Relaxed structures: amorphous SiO2/HfO2 with an oxide layer of 75% Lu and 25% Ce

Each slab has the added oxide between SiO2 below and HfO2 above. Learned potentials melted, quenched and relaxed it. DFT then relaxed only its middle, for up to 12 steps.

A slab (Ce2Hf24Lu6O109Si24), relaxed in r2SCAN:
165
Lattice="10.5 0 0 0 10.5 0 0 0 29" pbc="T T F"
O 1.223 1.496 5.216
O 0.797 4.043 5.209
O 8.543 4.627 5.185
O 10.306 6.548 5.207
O 5.775 4.204 5.446
O 3.434 2.932 5.5
O 0.224 9.252 5.545
Si 10.056 5 5.689
Si 1.808 2.898 5.825
Si 1.114 0.074 5.997
Si 7.151 4.893 6.009
O 6.842 6.506 6.041
O 2.092 7.518 6.037
Si 0.482 7.724 6.089
O 2.669 10.062 6.051
O 4.549 8.046 6.347
Si 4.738 3.371 6.403
Si 3.081 8.616 6.685
Si 5.918 7.465 6.978
O 5.706 2.26 7.173
O 10.038 4.964 7.321
O 0.391 0.531 7.366
O 1.788 3.089 7.463
O 7.397 4.171 7.456
O 6.677 8.809 7.46
O 8.363 1.619 7.551
O 4.088 4.281 7.599
O 0.072 7.45 7.665
Si 7.131 2.637 7.94
Si 9.507 0.617 8.173
Si 2.647 4.184 8.335
O 1.87 5.605 8.325
Si 0.286 5.98 8.345
O 5.611 6.534 8.27
O 2.691 8.867 8.25
O 8.942 9.605 8.278
Si 7.537 9.067 8.806
O 7.756 7.531 9.406
O 6.745 2.787 9.481
O 9.806 1.207 9.62
O 2.789 3.385 9.748
Si 6.426 6.663 9.726
Si 2.543 9.545 9.72
O 2.192 0.657 9.805
O 10.347 6.306 9.852
O 6.619 9.859 9.869
O 1.456 8.574 10.425
O 3.995 9.534 10.425
Si 2.304 2.084 10.626
O 8.876 3.414 10.774
Si 7.26 3.519 10.817
O 6.85 5.324 10.78
O 5.572 7.556 10.775
Si 5.494 9.204 10.893
Si 9.774 2.054 10.989
Si 0.473 7.366 10.963
O 0.833 2.488 11.24
O 1.341 6.305 11.84
O 9.863 8.051 11.869
O 3.194 2.007 11.975
O 6.469 2.875 12.004
O 9.149 1.147 12.132
O 5.739 9.853 12.326
Si 6.865 5.773 12.663
Lu 5.15 1.48 12.855
O 8.233 4.939 12.975
O 7.116 7.284 13.126
O 5.508 5.176 13.151
Si 1.476 6.116 13.433
O 10.25 3.196 13.634
O 2.355 4.761 13.6
O 1.156 0.801 13.761
Hf 1.822 2.701 13.827
Lu 9.092 8.001 13.786
Hf 9.611 0.624 14.001
Si 9.403 4.485 14.023
O 10.399 5.839 14.128
O 1.941 7.473 14.101
O 8.02 9.796 14.082
O 4.114 10.249 14.252
Lu 5.947 8.927 14.42
O 3.827 2.564 14.462
Lu 2.055 9.5 14.741
O 6.197 1.63 14.812
Lu 4.335 4.724 14.775
O 10.357 9.435 15.094
O 4.748 7.16 15.286
O 8.697 4.333 15.487
O 9.198 1.372 15.747
Hf 4.431 1.001 15.802
O 1.595 3.202 15.761
O 8.362 7.666 15.864
Lu 7.452 2.547 16.168
O 2.882 5.624 16.205
O 2.542 0.416 16.313
O 5.715 4.047 16.446
Si 3.61 7.077 16.436
O 5.628 9.904 16.396
O 2.704 8.396 16.684
Ce 9.191 6.159 16.863
Ce 9.174 9.95 17.123
Hf 1.803 4.173 17.419
O 7.534 0.956 17.632
O 0.654 5.833 17.848
O 4.358 1.19 17.904
O 4.325 6.681 17.904
O 0.536 0.11 18.091
O 7.357 5.807 18.093
Hf 2.583 10.1 18.145
Hf 5.458 4.893 18.221
O 9.656 7.933 18.262
O 3.504 3.826 18.434
Hf 6.023 10.327 18.399
O 0.473 3.168 18.52
O 7.287 8.863 18.773
O 4.321 9.23 18.948
O 1.941 8.503 19.352
O 5.827 3.514 19.507
Hf 0.57 7.036 19.537
Hf 0.396 1.56 19.596
Hf 7.561 7.135 19.627
Hf 4.31 2.279 19.66
Hf 3.782 7.484 19.702
O 2.397 0.967 19.88
O 5.675 6.38 20.036
O 9.287 0.711 20.122
O 5.644 0.819 20.112
O 2.311 6.074 20.088
O 9.28 6.189 20.133
O 0.508 2.065 21.738
O 4.014 2.061 21.733
O 7.519 2.061 21.733
O 0.517 7.317 21.747
O 4.024 7.316 21.738
O 7.518 7.314 21.742
O 0.515 4.791 21.936
O 4.018 4.788 21.924
O 7.517 4.787 21.933
O 0.513 10.036 21.939
O 4.014 10.036 21.932
O 7.517 10.033 21.934
Hf 5.766 0.65 22.215
Hf 2.264 0.653 22.221
Hf 9.264 0.653 22.222
Hf 2.268 5.907 22.222
Hf 5.768 5.905 22.221
Hf 9.265 5.906 22.228
Hf 0.514 3.318 23.322
Hf 4.016 3.318 23.314
Hf 7.515 3.314 23.319
Hf 0.515 8.569 23.332
Hf 4.017 8.567 23.325
Hf 7.515 8.566 23.328
O 2.264 2.026 23.689
O 5.767 2.022 23.684
O 9.261 2.023 23.695
O 2.269 4.466 23.744
O 5.763 4.464 23.745
O 2.274 7.275 23.697
O 5.767 7.272 23.698
O 9.265 7.274 23.704
O 5.765 9.716 23.748
O 9.263 4.465 23.752
O 2.265 9.718 23.752
O 9.263 9.717 23.756

A slab (Ce2Hf24Lu6O109Si24), relaxed in r2SCAN:
165
Lattice="10.5 0 0 0 10.5 0 0 0 29" pbc="T T F"
O 5.078 5.465 5.242
O 4.267 8.167 5.189
O 4.216 2.88 5.317
O 3.462 0.288 5.432
O 9.48 2.924 5.629
O 1.594 2.156 5.711
O 6.843 3.628 5.681
O 1.657 8.867 5.828
Si 5.261 3.991 5.942
Si 5.203 6.975 5.868
Si 3.259 9.254 5.939
Si 3.172 1.799 5.988
O 6.788 7.422 5.97
O 10.28 0.239 6.064
O 8.656 5.58 6.151
O 9.494 8.159 6.2
Si 0.085 1.847 6.26
Si 8.335 3.964 6.256
Si 8.275 7.118 6.632
Si 0.212 9.227 6.551
O 4.516 6.729 7.308
O 3.715 9.208 7.509
O 3.427 1.845 7.599
O 4.916 3.97 7.554
O 8.313 3.641 7.836
O 0.013 2.103 7.862
O 0.502 9.185 8.17
O 8.092 7.309 8.252
Si 3.869 7.798 8.307
Si 4.4 2.756 8.528
Si 9.313 2.744 8.73
O 2.362 7.375 8.735
O 5.733 1.923 8.923
O 0.064 6.532 9.001
Si 0.905 7.936 9.16
O 8.328 1.673 9.509
O 4.929 8.175 9.465
O 1.63 4.606 9.674
Si 7.766 6.679 9.724
O 9.834 3.807 9.84
O 6.504 5.641 9.893
Si 6.792 1.421 10.01
O 3.879 3.384 9.956
Si 0.111 5.253 10.07
O 6.472 10.354 10.171
Si 6.06 8.829 10.431
O 7.458 8.064 10.453
O 8.894 5.98 10.694
O 1.03 8.411 10.678
Si 2.678 4.185 10.789
O 6.432 2.272 11.373
O 3.454 5.47 11.482
Ce 5.666 4.706 11.609
O 0.571 5.683 11.619
O 5.467 8.445 11.867
O 2.184 3.212 12.001
Lu 2.075 7.332 12.055
O 5.009 0.378 12.454
Hf 9.353 6.288 12.751
Si 5.727 1.778 12.985
O 4.87 3.237 12.981
Si 4.811 9.348 13.013
O 7.794 4.768 13.199
O 8.286 7.754 13.225
O 3.322 8.711 13.209
O 0.13 2.375 13.379
Si 1.672 2.789 13.472
O 0.462 7.396 13.529
O 7.291 1.84 13.611
O 5.541 5.778 13.665
Hf 8.881 3.034 13.945
O 2.55 1.606 14.136
O 9.939 4.906 14.358
O 5.501 9.045 14.447
Si 6.846 5.27 14.534
O 5.138 1.417 14.609
O 1.867 4.107 14.565
Lu 4.219 4.57 15.116
Si 0.549 7.849 15.111
Lu 7.505 8.458 15.053
Si 3.669 1.405 15.306
O 6.323 3.948 15.295
O 1.574 9 15.302
Si 0.66 4.886 15.453
O 7.547 6.305 15.527
Lu 3.576 8.472 15.497
O 8.805 2.729 15.798
O 1.092 6.412 15.779
O 7.942 10.362 15.779
Lu 6.863 1.631 15.944
O 9.669 8.138 15.911
O 4.019 6.443 15.986
O 3.635 0.032 16.134
O 3.687 2.775 16.175
O 0.136 4.356 16.891
Ce 9.066 6.481 17.572
Lu 9.102 10.133 17.614
O 5.348 1.326 17.742
O 10.493 1.311 17.675
O 7.86 8.249 17.676
O 5.197 8.408 17.69
O 7.916 1.471 17.849
O 8.049 4.64 17.82
O 5.257 4.722 17.804
O 2.768 4.776 17.826
O 2.758 8.305 17.778
Hf 9.335 2.959 17.928
Hf 4.112 6.497 18.053
O 2.784 1.334 18.189
Hf 4.042 10.122 18.212
Hf 4.044 3.052 18.259
O 0.374 6.548 18.916
O 0.285 9.729 19.054
Hf 1.214 1.153 19.294
Hf 1.494 4.789 19.339
Hf 6.641 8.342 19.309
Hf 6.668 1.297 19.417
O 0.301 3.146 19.37
Hf 6.684 4.763 19.351
Hf 1.528 8.229 19.356
O 5.569 6.568 19.491
O 5.474 10.075 19.639
O 5.537 3.028 19.671
O 8.07 6.538 19.707
O 8.016 10.052 19.709
O 8.101 3.037 19.804
O 2.832 6.516 19.797
O 2.743 9.959 19.836
O 2.825 3.214 19.874
O 1.646 1.298 21.456
O 6.896 1.295 21.457
O 1.646 4.796 21.458
O 6.893 4.797 21.458
O 1.645 8.297 21.456
O 6.896 8.293 21.456
O 4.173 1.297 21.657
O 9.426 1.294 21.656
O 4.173 4.8 21.657
O 9.423 4.792 21.657
O 4.174 8.298 21.655
O 9.424 8.295 21.654
Hf 3.063 3.048 21.941
Hf 8.312 3.043 21.942
Hf 3.062 6.549 21.942
Hf 8.313 6.544 21.941
Hf 3.063 10.046 21.941
Hf 8.314 10.045 21.941
Hf 0.402 1.293 23.044
Hf 5.648 1.296 23.044
Hf 0.399 4.792 23.044
Hf 5.648 4.797 23.045
Hf 0.398 8.293 23.043
Hf 5.651 8.296 23.043
O 1.697 3.045 23.414
O 6.943 3.045 23.413
O 1.697 6.547 23.415
O 6.947 6.548 23.416
O 1.697 10.045 23.414
O 6.946 10.048 23.413
O 4.503 3.049 23.47
O 9.756 3.042 23.469
O 4.506 6.55 23.468
O 9.756 6.543 23.466
O 4.505 10.046 23.468
O 9.756 10.043 23.468

A slab (Ce2Hf24Lu6O109Si24), relaxed in r2SCAN:
165
Lattice="10.5 0 0 0 10.5 0 0 0 29" pbc="T T F"
O 6.141 0.869 5.396
O 4.824 8.987 5.517
O 6.362 3.542 5.623
O 5.346 5.989 5.574
O 8.602 1.873 5.683
O 3.577 0.885 6.016
Si 7.016 2.098 6.023
Si 4.957 0.007 6.124
O 10.083 3.88 6.146
O 0.947 1.643 6.157
O 9.335 6.486 6.207
Si 5.143 7.518 6.184
O 1.465 5.712 6.25
Si 9.977 2.309 6.492
Si 5.979 4.816 6.553
Si 10.425 5.354 6.702
O 6.708 7.78 6.664
Si 2.174 0.802 6.837
O 1.809 9.721 6.809
O 3.753 7.246 7.047
Si 7.979 6.825 7.082
O 7.331 5.355 7.272
Si 2.366 6.455 7.401
O 6.782 2.084 7.636
O 5.356 10.391 7.722
O 5.014 4.557 7.833
O 1.222 7.476 7.946
O 9.706 1.882 8.038
Si 1.21 9.049 8.156
O 10.347 5.186 8.318
O 2.41 1.189 8.433
O 8.545 7.534 8.402
O 10.334 9.829 8.432
Si 6.513 0.741 8.493
O 2.702 5.34 8.528
O 7.905 10.429 8.511
Si 9.359 0.531 8.873
Si 4.13 4.897 9.149
O 2.13 9.439 9.437
Si 2.386 0.479 9.864
O 6.137 1.344 9.895
O 4.68 6.245 9.866
Si 10.495 5.055 9.956
Si 8.533 7.254 9.997
O 9.356 1.039 10.401
O 3.982 3.831 10.406
O 10.445 3.511 10.475
O 9.138 5.804 10.48
O 6.981 7.023 10.478
O 3.808 0.448 10.598
O 1.38 1.294 10.813
O 1.131 5.806 10.841
O 8.973 8.494 10.869
Si 10.462 2.004 11.085
Si 5.656 6.361 11.14
Si 5.251 0.955 11.159
O 1.933 8.266 11.652
O 5.851 4.904 11.84
O 5.803 10.13 11.819
Si 4.664 3.748 11.951
O 5.317 2.268 12.061
Si 1.58 6.801 12.114
O 5.323 7.475 12.232
Lu 7.267 8.639 12.151
Lu 3.778 9.034 12.241
O 10.092 2.025 12.655
O 2.964 6.193 12.745
O 3.147 0.386 13.157
O 0.474 6.76 13.347
O 3.976 3.878 13.419
O 7.837 7.063 13.487
Lu 9.248 5.605 13.567
Si 9.282 2.075 14.043
O 6.759 9.31 14.124
O 7.896 1.155 14.185
O 8.635 3.593 14.151
O 3.697 8.739 14.371
O 1.21 9.428 14.445
Si 2.701 10.075 14.474
Ce 3.914 6.09 14.647
Si 6.799 0.179 14.938
O 5.689 1.298 15.338
Lu 3.791 2.59 15.294
O 10.073 1.678 15.35
Hf 7.626 7.79 15.383
O 9.286 6.33 15.547
Hf 0.501 7.957 15.485
O 5.885 6.795 15.636
O 9.257 9.008 15.622
O 2.794 0.653 15.68
Lu 7.122 3.12 15.707
O 2.185 6.811 15.674
O 5.407 4.242 15.988
O 2.809 4.361 15.954
O 7.087 9.98 16.418
Ce 9.578 0.312 17.049
O 0.898 9.356 17.149
O 7.73 4.455 17.28
O 7.497 1.819 17.4
O 0.389 4.365 17.443
Hf 2.108 5.544 17.404
O 4.194 1.874 17.486
Hf 5.938 5.732 17.459
O 0.453 6.929 17.474
O 7.654 7.084 17.459
O 4.034 6.447 17.594
O 0.684 1.566 17.669
O 4.296 9.539 17.688
Lu 2.472 0.322 17.802
Hf 5.776 0.462 17.776
Hf 9.351 5.625 17.8
O 9.349 9.364 18.811
O 2.466 4.143 18.89
O 5.734 4.194 18.871
Hf 0.566 2.983 19.031
Hf 3.963 8.023 19.007
Hf 0.641 8.28 19.018
Hf 4.09 3.015 19.131
Hf 7.649 3.021 19.062
Hf 7.679 8.246 19.146
O 6.402 9.669 19.116
O 9.278 4.224 19.314
O 2.258 6.818 19.402
O 5.867 6.963 19.38
O 2.337 9.303 19.353
O 5.859 1.684 19.513
O 9.289 1.716 19.472
O 9.375 6.863 19.514
O 2.404 1.69 19.575
O 0.602 2.78 21.165
O 4.095 2.783 21.163
O 7.603 2.78 21.162
O 0.6 8.029 21.16
O 4.095 8.032 21.16
O 7.603 8.03 21.158
O 7.605 5.504 21.35
O 0.605 0.253 21.355
O 4.103 0.257 21.354
O 7.605 0.255 21.356
O 0.606 5.502 21.356
O 4.103 5.506 21.355
Hf 2.353 1.374 21.648
Hf 5.855 1.372 21.646
Hf 9.355 1.371 21.648
Hf 2.353 6.623 21.646
Hf 5.856 6.622 21.641
Hf 9.356 6.621 21.643
Hf 0.605 4.036 22.749
Hf 4.103 4.039 22.746
Hf 7.606 4.038 22.743
Hf 0.604 9.285 22.745
Hf 4.103 9.288 22.744
Hf 7.604 9.284 22.743
O 2.353 2.747 23.12
O 5.853 2.747 23.114
O 9.354 2.744 23.118
O 2.351 7.996 23.116
O 5.854 7.996 23.109
O 9.353 7.993 23.112
O 2.356 5.189 23.176
O 5.857 5.188 23.17
O 9.353 5.187 23.172
O 2.355 10.438 23.174
O 5.854 10.436 23.173
O 9.355 10.434 23.174

A slab (Ce2Hf24Lu6O109Si24), relaxed in r2SCAN:
165
Lattice="10.5 0 0 0 10.5 0 0 0 29" pbc="T T F"
O 1.266 4.502 5.142
O 9.204 5.132 5.319
O 0.423 7.21 5.25
O 2.024 1.841 5.467
O 6.231 4.824 5.507
O 1.295 9.807 5.535
O 7.524 7.031 5.575
Si 0.225 5.643 5.706
O 9.134 9.117 5.69
O 6.347 9.361 5.657
O 3.734 3.728 5.851
Si 7.704 5.474 5.913
Si 2.143 3.384 5.971
Si 0.193 8.676 5.975
Si 7.675 8.526 6.137
O 3.873 10.435 6.059
Si 2.305 0.413 6.201
Si 4.957 4.532 6.535
Si 5.14 9.681 6.732
O 4.251 5.845 7.174
O 0.579 5.734 7.3
O 1.551 3.405 7.513
O 7.866 5.01 7.462
O 4.654 8.32 7.471
O 0.396 8.59 7.567
O 2.048 0.667 7.784
O 5.615 3.677 7.752
O 7.579 8.41 7.762
O 5.914 10.472 7.934
O 7.849 2.363 8.201
Si 7.139 3.821 8.281
Si 4.088 7.032 8.261
O 10.083 0.942 8.391
Si 1.022 4.642 8.425
O 2.556 7.418 8.611
Si 7.001 9.549 8.757
Si 1.189 8.236 8.915
Si 1.039 0.638 8.992
Si 8.728 1.42 9.16
O 10.409 3.909 9.338
O 2.163 5.128 9.406
O 7.989 0.055 9.495
O 4.503 6.385 9.68
O 1.349 9.686 9.744
O 0.217 7.304 9.789
O 7.167 4.24 9.851
O 6.295 8.677 9.94
O 1.303 1.703 10.204
Si 3.256 5.675 10.514
O 9.217 2.068 10.586
Si 0.156 2.899 10.579
O 9.126 5.597 11.004
Si 9.744 7.073 11.063
O 8.582 8.184 11.065
Si 7.601 5.011 11.232
Si 6.964 7.983 11.267
O 3.568 4.442 11.411
O 6.712 6.382 11.379
O 2.549 6.906 11.374
O 0.443 3.399 12.037
Lu 2.061 0.149 12.09
O 0.112 7.312 12.414
O 7.625 4.031 12.521
O 6.487 8.806 12.551
Si 1.745 7.277 12.734
O 0.306 0.542 12.943
O 3.459 1.386 12.878
Lu 2.352 4.073 13.128
Lu 9.296 2.036 13.201
O 1.952 8.812 13.17
O 8.256 0.147 13.425
O 1.961 6.109 13.834
O 4.292 3.671 13.898
Si 7.184 9.509 13.879
Si 4.354 2.065 14.032
O 5.962 1.828 14.089
O 5.532 6.077 14.124
Lu 10.231 9.309 14.198
Lu 6.409 4.187 14.368
O 8.222 8.411 14.542
O 1.515 2.86 14.603
O 5.896 9.723 14.867
O 9.187 2.382 15.232
O 3.88 1.685 15.59
Ce 5.374 7.272 15.681
O 0.249 7.705 15.662
O 7.576 5.621 15.928
O 3.363 7.613 15.943
O 10.348 0.036 16.009
Hf 1.77 6.41 15.997
Hf 5.914 0.99 16.09
O 7.765 0.401 16.217
Si 9.155 1.163 16.265
O 3.326 4.697 16.291
Hf 2.237 2.974 16.351
O 6.455 3.04 16.394
O 0.709 4.724 16.503
Lu 8.661 7.551 16.532
O 6.661 8.203 17.252
Hf 7.228 4.441 17.529
O 1.825 1.295 17.78
O 5.631 5.612 17.829
O 9.433 1.391 17.883
O 5.579 0.584 18.029
O 2.118 6.416 18.073
O 9.071 3.883 18.2
O 9.363 6.42 18.187
O 9.125 9.101 18.248
Hf 0.335 10.306 18.173
Hf 3.826 4.981 18.325
O 2.061 3.778 18.391
Hf 0.29 4.854 18.519
O 4.267 3.151 18.989
O 4.074 8.495 19.228
O 0.914 8.683 19.193
Ce 6.158 8.92 19.196
O 7.068 3.21 19.349
Hf 5.599 1.804 19.617
Hf 2.128 2.141 19.619
Hf 8.959 2.359 19.625
Hf 9.482 7.715 19.686
Hf 2.464 7.537 19.768
O 0.284 3.218 19.896
O 0.431 0.724 19.981
O 7.507 7.51 20.008
O 7.417 0.728 20.08
O 3.796 0.922 20.144
O 3.708 5.914 20.082
O 0.466 6.218 20.118
O 2.164 4.301 21.669
O 5.667 4.293 21.672
O 9.163 4.297 21.669
O 2.159 9.547 21.668
O 5.665 9.544 21.674
O 9.155 9.547 21.672
O 2.164 1.572 21.87
O 5.664 1.568 21.877
O 9.162 1.572 21.873
O 2.162 6.824 21.854
O 5.661 6.818 21.862
O 9.159 6.821 21.858
Hf 0.41 5.707 22.147
Hf 0.411 0.458 22.158
Hf 3.912 0.458 22.164
Hf 7.413 0.455 22.165
Hf 3.909 5.705 22.152
Hf 7.411 5.702 22.152
Hf 2.16 8.288 23.248
Hf 2.164 3.043 23.255
Hf 5.665 3.04 23.259
Hf 9.165 3.043 23.257
Hf 5.662 8.285 23.252
Hf 9.16 8.286 23.251
O 0.413 4.332 23.62
O 3.911 4.331 23.624
O 7.416 4.33 23.627
O 0.407 9.577 23.623
O 3.906 9.576 23.626
O 7.409 9.574 23.632
O 0.415 1.891 23.686
O 3.913 1.891 23.691
O 7.415 1.889 23.693
O 0.412 7.136 23.674
O 3.908 7.136 23.678
O 7.41 7.134 23.679

A slab (Ce2Hf24Lu6O109Si24), relaxed in r2SCAN:
165
Lattice="10.5 0 0 0 10.5 0 0 0 29" pbc="T T F"
O 4.432 2.27 5.011
O 1.666 3.479 5.128
O 6.175 0.134 5.297
O 7.003 2.709 5.429
O 9.395 3.806 5.356
Si 5.783 1.675 5.738
Si 3.135 2.977 5.744
O 8.606 9.774 5.68
O 7.207 5.324 5.971
O 6.801 7.912 5.953
O 0.163 8.031 6.003
Si 0.353 3.848 6.08
Si 7.929 3.869 6.082
Si 7.053 9.508 6.123
O 0.58 0.2 6.237
O 3.737 4.37 6.309
Si 10.016 9.482 6.42
O 2.503 6.864 6.456
O 2.725 1.775 6.75
O 0.433 5.36 6.696
Si 6.63 6.561 6.858
Si 0.928 6.899 6.909
Si 3.577 5.791 7.055
O 5.041 6.431 7.147
Si 1.262 1.297 7.239
O 0.365 2.667 7.226
O 5.627 1.62 7.373
O 8.175 3.65 7.668
O 6.676 9.743 7.696
O 9.646 9.429 7.988
O 7.392 6.573 8.303
Si 6.426 0.661 8.431
O 2.892 5.455 8.487
O 0.65 7.372 8.464
O 1.536 0.612 8.668
O 7.923 1.244 8.693
Si 7.841 2.839 9.014
Si 10.312 8.572 9.184
O 6.357 3.145 9.531
O 5.571 0.287 9.756
Si 7.98 6.909 9.76
O 8.988 8.121 9.957
Si 2.804 5.341 10.111
Si 1.541 0.237 10.223
O 8.791 3.137 10.33
O 8.864 5.656 10.286
O 0.698 9.358 10.28
O 3.329 6.804 10.62
O 3.081 10.499 10.59
O 3.706 4.145 10.731
O 1.323 4.932 10.694
O 6.786 7.174 10.804
Si 4.61 10.354 10.979
O 0.997 1.41 11.178
Lu 5.42 3.235 11.31
Si 8.515 4.446 11.263
O 4.775 8.881 11.587
O 6.942 4.772 11.733
Si 3.949 7.5 11.95
O 4.954 1.07 12.058
Ce 0.893 3.34 12.066
Si 6.623 6.375 12.201
O 9.327 4.207 12.623
O 5.066 6.438 12.551
O 2.865 7.66 13.084
O 6.598 2.606 13.26
O 7.629 6.673 13.374
O 2.185 4.084 13.544
Si 5.541 1.414 13.594
O 6.213 0.078 14.16
O 10.204 2.226 14.246
O 4.288 2.023 14.392
Lu 2.248 6.169 14.368
Lu 8.282 3.34 14.605
O 0.367 7.311 14.552
O 4.074 5.234 15.122
Lu 8.617 7.255 15.091
O 8.48 9.441 15.095
Hf 3.081 3.307 15.34
O 1.161 9.752 15.439
Si 7.244 10.4 15.429
O 9.329 5.22 15.651
Ce 0.028 0.971 15.806
O 7.805 1.414 15.783
Si 0.858 8.224 15.793
O 1.483 4.675 16.027
O 6.774 3.881 16.069
O 1.969 1.949 16.267
O 6.536 6.965 16.312
O 2.236 7.501 16.381
Hf 5.436 5.243 16.501
O 6.293 9.868 16.648
Si 10.498 4.716 16.66
O 10.132 8.046 16.836
O 9.915 3.195 17.019
O 4.249 3.391 17.018
Lu 6.285 2.282 17.551
Hf 6.415 8.312 17.88
O 0.174 5.647 18.073
O 4.4 6.046 18.118
O 8.22 9.171 18.226
O 0.556 0.731 18.29
O 4.692 1.012 18.343
Hf 2.842 7.395 18.306
Lu 2.819 2.087 18.362
O 8.004 1.439 18.596
O 7.861 6.693 18.557
O 4.205 8.736 18.553
Hf 9.611 7.733 18.758
Hf 9.794 2.328 18.879
O 6.35 4.145 18.939
O 1.268 8.399 19.087
O 1.151 3.235 19.232
O 3.707 3.301 19.846
O 6.302 9.092 19.832
Hf 4.533 4.961 19.904
Hf 7.758 5.256 19.922
Hf 4.671 10.363 19.919
Hf 7.916 10.362 19.943
O 9.314 3.915 19.974
Hf 0.72 4.968 19.98
Hf 0.818 10.174 19.994
O 2.585 6.071 20.065
O 2.678 0.556 20.253
O 9.591 9.089 20.27
O 9.707 6.372 20.444
O 9.759 1.075 20.523
O 6.22 1.017 20.55
O 6.109 6.188 20.579
O 0.919 5.09 22.118
O 4.418 5.093 22.116
O 7.928 5.091 22.118
O 0.92 10.34 22.117
O 4.422 10.344 22.117
O 7.928 10.34 22.118
O 0.92 2.368 22.313
O 4.417 2.371 22.31
O 7.918 2.368 22.315
O 0.916 7.618 22.317
O 4.416 7.62 22.314
O 7.914 7.617 22.316
Hf 2.668 1.257 22.601
Hf 6.166 1.258 22.602
Hf 9.669 1.255 22.601
Hf 2.666 6.507 22.603
Hf 6.165 6.507 22.604
Hf 9.666 6.505 22.604
Hf 0.92 3.842 23.702
Hf 4.417 3.842 23.701
Hf 7.921 3.842 23.702
Hf 0.917 9.092 23.703
Hf 4.417 9.093 23.702
Hf 7.918 9.091 23.703
O 2.67 2.696 24.127
O 6.165 2.697 24.126
O 9.669 2.696 24.125
O 2.667 5.138 24.075
O 6.168 5.136 24.073
O 9.67 5.136 24.077
O 2.668 7.947 24.128
O 6.163 7.946 24.13
O 9.665 7.945 24.127
O 2.667 10.387 24.073
O 6.169 10.387 24.072
O 9.669 10.385 24.075
